Relaxed structures: Ia-3 La2O3(110) on Pm-3m CsCl(110)

1 cell of La2O3(110) on 4 of CsCl(110), with [1-11] along [1-12]; the film is strained by +2.1% and +2.1% in the plane and −1.9% along its normal. The learned potential PET-MAD placed the film on the substrate, for up to three pairs of terminations. DFT then relaxed up to 6 Å on each side of the interface, with the rest of the substrate held and the rest of the film rigid, and the same atoms of each slab alone.

The interface (28 Cl, 28 Cs, 40 La and 60 O atoms), relaxed in r2SCAN+rVV10:
156
Lattice="8.185 5.7877 0 -8.185 5.7877 0 0 0 51.2" pbc="T T F"
Cs -8.181 5.787 6.635
Cs -4.089 5.787 6.635
Cs 0.004 5.787 6.635
Cs 4.096 5.787 6.635
Cl -2.046 2.89 6.655
Cl 2.047 2.89 6.655
Cl -2.046 8.677 6.655
Cl 2.047 8.677 6.655
Cs -4.085 2.9 9.522
Cs 0.008 2.9 9.522
Cs 4.1 2.9 9.522
Cl -6.141 5.788 9.501
Cl -2.049 5.788 9.501
Cl 2.044 5.788 9.501
Cl 6.136 5.788 9.501
Cs 0.008 8.688 9.522
Cs 0 0 12.434
Cl -2.046 2.894 12.434
Cl 2.046 2.894 12.434
Cs -4.093 5.788 12.434
Cs 0 5.788 12.434
Cs 4.093 5.788 12.434
Cl -2.046 8.681 12.434
Cl 2.046 8.681 12.434
Cs -4.092 2.894 15.327
Cs 0 2.894 15.327
Cs 4.092 2.894 15.327
Cl -6.139 5.788 15.327
Cl -2.046 5.788 15.327
Cl 2.046 5.788 15.327
Cl 6.139 5.788 15.327
Cs 0 8.681 15.327
Cs 0 0 18.221
Cl -2.046 2.894 18.221
Cl 2.046 2.894 18.221
Cs -4.093 5.788 18.221
Cs 0 5.788 18.221
Cs 4.093 5.788 18.221
Cl -2.046 8.681 18.221
Cl 2.046 8.681 18.221
Cs -4.089 2.929 21.093
Cs 0 2.866 21.111
Cl 2.032 5.772 21.103
Cl 6.156 5.8 21.113
Cs -4.101 8.644 21.087
Cs 0.001 8.702 21.068
Cl -6.133 5.79 21.187
Cl -2.047 5.787 21.162
Cs 4.131 5.827 23.941
Cl 2.002 8.578 23.866
Cl -2.06 8.716 23.876
Cl -2.052 2.947 23.977
Cl 2.104 2.941 23.971
Cs -0.009 5.741 24.031
Cs -8.172 5.786 24.232
Cs -4.125 5.684 24.337
O 4.113 6.885 26.664
O -0.13 1.695 26.779
La 2.076 8.297 26.848
La -1.703 8.482 26.755
La 2.07 2.407 26.919
O -0.096 6.915 26.922
O 0.247 9.881 26.879
La -2.352 2.693 27.008
O -4.404 4.05 27.014
O -3.852 7.397 26.973
O 2.133 4.165 28.353
La 7.95 5.716 28.471
O -2.215 9.901 28.515
O -1.872 4.482 28.614
La -4.029 5.66 28.665
La 4.08 5.69 28.702
O -6.232 6.856 28.82
La 0.245 5.639 28.921
O 2.195 7.225 28.969
O 5.985 7.186 28.996
La 2.331 2.778 30.528
O -4.301 4.053 30.546
O 0.075 10.275 30.545
La -2.047 3.148 30.697
O -3.772 7.184 30.676
O -0.325 7.165 30.723
La -2.041 8.903 30.719
O 0.25 4.053 30.856
O 4.003 4.457 30.853
La 1.794 8.593 30.905
O -1.947 1.391 32.364
O 1.887 1.466 32.449
La -4.334 5.664 32.447
O 2.197 6.865 32.563
La 0.007 5.685 32.66
La 0.007 11.474 32.659
O -2.192 4.512 32.76
La 4.349 5.714 32.875
O -1.875 9.909 32.867
O 1.952 9.984 32.955
La -1.794 2.793 34.412
O -4.018 6.907 34.476
O -0.225 7.313 34.462
La 2.049 2.472 34.623
O 0.312 4.198 34.579
La 2.043 8.233 34.625
O 3.787 4.204 34.673
O -0.062 1.114 34.777
O 4.326 7.319 34.785
La -2.29 8.577 34.837
O 2.147 9.984 36.295
O -2.203 4.121 36.382
La -0.241 5.702 36.378
O 6.291 4.514 36.493
La -4.086 5.688 36.589
La 4.1 5.695 36.592
O 1.901 6.864 36.691
La -7.93 5.672 36.805
O -5.965 7.251 36.799
O -2.137 7.179 36.883
La 2.302 8.59 38.344
O 3.868 4.064 38.393
O 0.075 4.467 38.406
O 4.406 7.175 38.512
O -0.299 1.384 38.606
La -2.039 3.115 38.559
La -2.036 8.933 38.553
O -4.16 4.474 38.708
O 0.235 9.848 38.717
La 1.806 2.794 38.767
O -1.965 7.181 40.211
La 3.838 5.668 40.297
O 1.886 7.249 40.285
O -5.976 6.868 40.436
La 0.019 5.686 40.49
La 0.007 11.487 40.493
O 6 4.536 40.574
O -1.881 4.141 40.719
La -3.816 5.737 40.677
O 1.948 4.178 40.782
O 4.17 6.97 42.306
La -1.794 8.644 42.274
O -0.23 1.518 42.353
O 0.274 9.996 42.385
La 2.048 8.319 42.466
La 2.032 2.45 42.569
O -4.364 4.277 42.612
O -0.02 6.919 42.596
O -3.85 7.278 42.693
La -2.221 2.906 42.831
O 1.996 4.339 43.961
O 5.898 4.278 44.008
La 7.847 5.771 44.135
O -1.872 4.82 44.257
La -4.099 5.736 44.31
La 4.132 5.811 44.302
O -6.239 6.501 44.352
La 0.356 5.75 44.502
O 2.161 7.221 44.508
O 6.021 7.131 44.577

The strained slab of Ia-3 La2O3(110) alone (40 La and 60 O atoms), relaxed in r2SCAN+rVV10:
100
Lattice="8.185 5.7877 0 -8.185 5.7877 0 0 0 32" pbc="T T F"
O 4.081 6.907 7.05
La -1.705 8.537 7.074
O -0.157 1.82 7.158
O 0.257 9.842 7.242
La 2.053 2.391 7.258
La 2.065 8.235 7.256
La -2.39 2.68 7.42
O -0.182 6.991 7.42
O -3.852 7.527 7.365
O -4.458 3.967 7.526
O 2.118 4.141 8.7
La 7.958 5.71 8.772
O -2.187 9.889 8.854
O -1.892 4.472 8.996
La 4.073 5.649 9.027
La -4.012 5.684 8.995
O -6.235 6.88 9.119
La 0.221 5.62 9.292
O 2.195 7.202 9.333
O 5.967 7.173 9.343
La 2.33 2.776 10.872
O -4.306 4.069 10.911
O 0.084 10.295 10.874
O -3.777 7.187 11.025
La -2.062 3.144 11.061
O -0.326 7.164 11.098
La -2.033 8.898 11.061
O 0.244 4.038 11.22
O 4.003 4.448 11.197
La 1.798 8.599 11.257
O -1.947 1.388 12.713
O 1.887 1.462 12.798
La -4.334 5.66 12.796
O 2.197 6.861 12.912
La 0.007 5.681 13.01
La 0.007 11.47 13.008
O -2.192 4.508 13.11
La 4.349 5.71 13.225
O -1.875 9.905 13.217
O 1.952 9.981 13.304
La -1.794 2.789 14.762
O -4.018 6.904 14.825
O -0.225 7.309 14.811
O 0.312 4.194 14.928
La 2.049 2.468 14.973
O 3.787 4.2 15.023
La 2.043 8.23 14.975
O -0.062 1.111 15.126
O 4.326 7.315 15.135
La -2.29 8.573 15.187
O 2.147 9.98 16.644
O -2.204 4.117 16.732
La -0.241 5.698 16.727
O 6.291 4.51 16.842
La -4.086 5.684 16.939
La 4.1 5.691 16.941
O 1.901 6.861 17.04
O -5.965 7.248 17.148
La -7.93 5.669 17.154
O -2.137 7.175 17.233
O 3.868 4.06 18.743
La 2.302 8.586 18.694
O 0.075 4.463 18.756
La -2.039 3.111 18.908
O 4.406 7.171 18.861
La -2.036 8.929 18.903
O -0.299 1.381 18.955
La 1.806 2.79 19.117
O -4.16 4.47 19.058
O 0.235 9.844 19.066
La 3.838 5.664 20.647
O -1.965 7.178 20.56
O 1.886 7.245 20.634
La 0.019 5.682 20.84
O -5.976 6.864 20.785
La 0.007 11.483 20.843
O 6 4.532 20.923
La -3.816 5.733 21.027
O -1.881 4.137 21.069
O 1.948 4.174 21.131
La -1.794 8.64 22.623
O -0.229 1.514 22.703
O 4.17 6.967 22.655
O 0.274 9.993 22.734
La 2.048 8.315 22.816
La 2.032 2.446 22.919
O -0.02 6.915 22.945
O -4.364 4.273 22.961
O -3.85 7.274 23.043
La -2.221 2.903 23.18
O 1.996 4.335 24.311
O 5.898 4.275 24.357
La 7.847 5.767 24.485
O -1.872 4.816 24.607
La -4.099 5.732 24.66
La 4.132 5.807 24.651
O -6.239 6.497 24.702
La 0.357 5.746 24.851
O 6.021 7.128 24.926
O 2.161 7.218 24.857

The interface (28 Cl, 28 Cs, 40 La and 60 O atoms), relaxed in r2SCAN+rVV10:
156
Lattice="8.185 5.7877 0 -8.185 5.7877 0 0 0 51.2" pbc="T T F"
Cl -2.046 2.89 6.689
Cl 2.047 2.89 6.689
Cs -8.181 5.787 6.669
Cs -4.089 5.787 6.669
Cs 0.004 5.787 6.669
Cs 4.096 5.787 6.669
Cl -2.046 8.677 6.689
Cl 2.047 8.677 6.689
Cl -6.141 5.788 9.535
Cl -2.049 5.788 9.535
Cl 2.044 5.788 9.535
Cl 6.136 5.788 9.535
Cs -4.085 2.9 9.556
Cs 0.008 2.9 9.556
Cs 4.1 2.9 9.556
Cs 0.008 8.688 9.556
Cs 0 0 12.468
Cl -2.046 2.894 12.468
Cl 2.046 2.894 12.468
Cs -4.093 5.788 12.468
Cs 0 5.788 12.468
Cs 4.093 5.788 12.468
Cl -2.046 8.681 12.468
Cl 2.046 8.681 12.468
Cs -4.092 2.894 15.361
Cs 0 2.894 15.361
Cs 4.092 2.894 15.361
Cl -6.139 5.788 15.361
Cl -2.046 5.788 15.361
Cl 2.046 5.788 15.361
Cl 6.139 5.788 15.361
Cs 0 8.681 15.361
Cs 0 0 18.255
Cl -2.046 2.894 18.255
Cl 2.046 2.894 18.255
Cs -4.093 5.788 18.255
Cs 0 5.788 18.255
Cs 4.093 5.788 18.255
Cl -2.046 8.681 18.255
Cl 2.046 8.681 18.255
Cs -4.085 2.888 21.102
Cs 0.009 2.907 21.141
Cs 4.092 2.912 21.133
Cs 0.006 8.635 21.106
Cl -6.125 5.795 21.162
Cl -2.045 5.772 21.196
Cl 2.036 5.773 21.208
Cl 6.134 5.787 21.152
Cl -1.98 8.622 23.904
Cl 2.081 8.782 23.886
Cl 2.047 2.792 24.019
Cl -2.091 2.912 23.965
Cs 8.129 5.75 24.025
Cs -4.051 5.891 24.129
Cs 4.071 5.821 24.184
Cs 0.044 5.651 24.352
O 4.218 4.336 26.645
O -0.096 10.237 26.695
La 1.696 8.656 26.783
O 0.079 3.775 26.896
La -2.078 8.738 26.891
La -2.072 2.908 26.96
La 2.36 2.96 27.047
O 3.895 7.654 27.019
O -3.901 7.181 27.066
O -0.015 7.224 27.11
La 4.306 5.825 28.495
O -2.305 4.505 28.566
O -1.761 1.442 28.684
La -0.004 5.411 28.694
O 2.102 9.927 28.654
O 1.772 1.423 28.84
La 0.009 11.289 28.779
O 2.263 4.515 28.889
O -2.099 9.927 28.934
La -4.35 5.85 28.962
O 0.11 7.194 30.43
O 3.929 7.132 30.547
La -2.325 2.934 30.57
O -3.942 7.534 30.648
La 2.04 2.912 30.746
O -0.165 4.081 30.828
La 2.046 8.69 30.77
O -4.165 4.399 31.044
La -1.778 8.672 30.957
O 0.172 10.254 30.966
La 0.247 5.806 32.496
O -6.371 7.067 32.545
O -1.979 1.682 32.558
O 2.351 4.391 32.663
La -4.09 6.148 32.705
La 4.092 6.119 32.711
O 5.832 4.388 32.757
La 7.937 5.797 32.919
O -1.819 7.063 32.868
O 1.97 7.478 32.86
O -4.001 4.395 34.378
La 1.797 2.88 34.461
O -0.168 4.47 34.463
O 0.143 9.868 34.577
La -2.048 2.902 34.673
La -2.048 8.688 34.675
O -4.246 7.515 34.774
O 4.256 7.125 34.881
La 2.295 8.717 34.889
O -0.102 1.413 34.969
La -3.849 5.796 36.426
O 2.113 4.123 36.49
O 5.906 4.529 36.476
La -0.006 5.475 36.637
O -1.743 7.201 36.593
La -0.012 11.237 36.639
O 1.733 7.207 36.687
O -2.116 4.118 36.791
O -5.913 4.535 36.799
La 3.841 5.793 36.851
O 0.093 1.412 38.309
O -4.258 7.124 38.397
La -2.295 8.705 38.392
O 4.236 7.517 38.507
La 2.045 2.904 38.603
La 2.045 8.698 38.606
O -0.153 9.868 38.705
La -1.799 2.888 38.819
O 0.165 4.467 38.813
O 3.994 4.395 38.898
La -7.939 5.827 40.348
O 1.807 7.045 40.387
O -1.958 7.449 40.41
O -5.821 4.395 40.493
La -4.104 6.109 40.541
La 4.117 6.148 40.537
O -2.352 4.409 40.573
O -1.826 1.299 40.703
O 1.97 1.725 40.725
La -0.27 5.786 40.719
O 4.268 4.391 42.247
La 1.837 8.635 42.31
O -0.141 10.207 42.252
O 0.094 4.111 42.478
La -2.131 2.909 42.607
O 3.937 7.464 42.6
La -2.026 8.654 42.572
O -3.954 7.107 42.736
La 2.268 2.933 42.814
O -0.061 7.142 42.912
O -1.678 1.216 44.073
O -5.938 4.225 44.143
La 4.44 5.684 44.174
O 1.792 1.302 44.348
O -2.274 4.765 44.26
La -0.019 11.262 44.308
La 0.005 5.408 44.364
O 2.207 4.834 44.455
La -4.426 5.779 44.543
O -2.029 9.908 44.535

The strained slab of Ia-3 La2O3(110) alone (40 La and 60 O atoms), relaxed in r2SCAN+rVV10:
100
Lattice="8.185 5.7877 0 -8.185 5.7877 0 0 0 32" pbc="T T F"
O 4.231 4.311 7.037
La 1.691 8.72 7.146
O -0.099 10.22 7.099
La -2.038 2.926 7.335
O 0.118 3.674 7.299
La -2.066 8.783 7.347
O 3.914 7.811 7.415
La 2.399 2.959 7.485
O -3.852 7.255 7.607
O 0.049 7.336 7.675
La 4.297 5.872 8.803
O -2.268 4.486 8.942
O -1.77 1.464 9.035
O 2.078 9.911 9.031
La 0.018 5.407 9.069
La 0.014 11.297 9.159
O 1.788 1.41 9.252
O 2.287 4.506 9.267
O -2.111 9.96 9.33
La -4.337 5.831 9.362
O 0.104 7.162 10.848
La -2.319 2.916 10.947
O 3.932 7.108 10.916
La 2.054 2.9 11.144
O -3.932 7.513 11.055
La 2.039 8.658 11.141
O -0.15 4.063 11.205
La -1.775 8.655 11.344
O 0.173 10.238 11.345
O -4.157 4.373 11.425
O -1.975 1.663 12.942
La 0.251 5.787 12.881
O -6.367 7.048 12.93
O 2.356 4.372 13.048
O 5.836 4.369 13.142
La -4.086 6.129 13.09
La 4.096 6.1 13.095
O 1.974 7.458 13.244
La 7.941 5.778 13.303
O -1.815 7.045 13.253
La 1.801 2.861 14.845
O -3.997 4.376 14.762
O -0.164 4.45 14.847
O 0.147 9.849 14.961
La -2.043 2.883 15.057
La -2.044 8.669 15.059
O -4.242 7.496 15.159
O 4.26 7.106 15.266
La 2.299 8.698 15.274
O -0.098 1.394 15.353
La -3.845 5.777 16.811
O 2.117 4.104 16.874
O 5.91 4.51 16.86
La -0.001 5.456 17.022
O -1.739 7.182 16.977
La -0.007 11.218 17.024
O 1.737 7.188 17.072
O -2.112 4.099 17.175
O -5.909 4.516 17.184
La 3.845 5.774 17.236
O 0.097 1.393 18.693
O -4.254 7.105 18.781
La -2.291 8.686 18.776
O 4.24 7.498 18.891
La 2.049 2.885 18.988
La 2.05 8.679 18.99
O -0.149 9.849 19.089
La -1.795 2.869 19.203
O 0.169 4.448 19.197
O 3.998 4.376 19.282
La -7.935 5.808 20.733
O 1.811 7.026 20.771
O -1.954 7.43 20.794
O -5.817 4.376 20.878
La -4.1 6.09 20.926
La 4.121 6.129 20.921
O -2.347 4.39 20.957
O 1.974 1.706 21.109
La -0.266 5.767 21.104
O 6.363 7.067 21.088
O 4.272 4.372 22.631
O -0.137 10.188 22.637
La 1.841 8.616 22.694
O 0.098 4.092 22.863
La -2.127 2.89 22.991
O 3.941 7.445 22.985
La -2.022 8.635 22.956
O -3.95 7.088 23.121
La 2.272 2.914 23.198
O -0.057 7.123 23.296
O -1.674 1.197 24.457
O -5.934 4.206 24.528
O -2.27 4.746 24.644
La 4.444 5.665 24.558
O 1.797 1.283 24.732
La 0.009 5.389 24.749
La -0.014 11.243 24.692
O 2.211 4.815 24.84
La -4.422 5.76 24.927
O -2.025 9.889 24.919
